Relaxed point defects in Ti8GaC4 (I4/m)

Each is one defect in a periodic cell, named by the atoms that it adds and removes. Nearby atoms may have rearranged, and its site needn't be the most stable one. Unless it was free, the lattice is the bulk crystal's, which may come from another functional.

One interstitial Cl atom (C20ClGa5Ti40), relaxed in r2SCAN with the lattice free:
66
Lattice="-0.0443 10.528 0.0001 -5.3671 -5.2418 -7.7902 -5.3672 -5.2419 7.79" pbc="T T T"
C -7.038 -1.881 -4.678
Ti -4.966 -1.715 -4.712
Ti -5.861 1.758 -4.688
C -3.769 1.884 -4.675
Ga -5.408 5.26 -4.705
Ti -7.402 -6.757 -3.121
Ti -7.008 -3.31 -3.121
C -3.623 -1.736 -3.121
Ti -7.045 -0.422 -3.121
Ti -3.902 0.436 -3.121
C -7.272 1.686 -3.121
Ti -3.8 3.33 -3.121
Ti -3.382 6.744 -3.121
C -8.849 -6.852 -1.559
C -7.038 -1.882 -1.564
Ti -2.114 -1.593 -1.553
Ti -5.861 1.758 -1.554
C -3.769 1.884 -1.567
Ti -1.666 4.815 -1.565
C -1.945 6.876 -1.569
Ti -9.142 -4.801 -1.546
Ti -9.114 -1.99 -1.537
Ti -4.966 -1.715 -1.53
Ti -8.677 1.625 -1.521
Ti -1.678 1.995 -1.541
Ga -5.408 5.26 -1.536
Ti -10.31 -6.95 -0.006
Ti -7.417 -6.749 0.021
C -9.113 -3.382 0.015
Ti -7 -3.306 0.011
C -3.513 -1.641 -0.003
Ti -7.044 -0.417 -0.011
Ga -10.677 0.006 0.012
Ti -3.812 0.442 0.004
C -7.276 1.676 0.019
Ti -3.785 3.306 -0.002
C -1.678 3.396 0.008
Ti -3.367 6.791 0
Ti -0.489 6.984 -0.02
Ti -9.179 -4.8 1.544
C -7.045 -1.846 1.54
Ti -2.05 -1.507 1.527
Ti -8.735 1.549 1.548
C -3.746 1.859 1.533
Ti -1.633 1.936 1.537
Ga -5.31 5.248 1.536
C -1.909 6.918 1.529
C -8.88 -6.883 1.551
Ti -9.152 -1.936 1.55
Ti -4.942 -1.708 1.554
Ti -5.856 1.742 1.568
Ti -1.677 4.825 1.559
Ti -7.481 -6.835 3.101
Ti -7.045 -3.247 3.089
C -3.482 -1.61 3.107
Ti -7.034 -0.427 3.114
Ti -3.774 0.441 3.094
C -7.312 1.634 3.117
Ti -3.747 3.252 3.086
Ti -3.31 6.867 3.069
Cl -6.925 -5.061 4.669
C -7.043 -1.863 4.669
Ti -4.917 -1.693 4.669
Ti -5.844 1.697 4.669
C -3.729 1.837 4.669
Ga -4.487 5.203 4.669
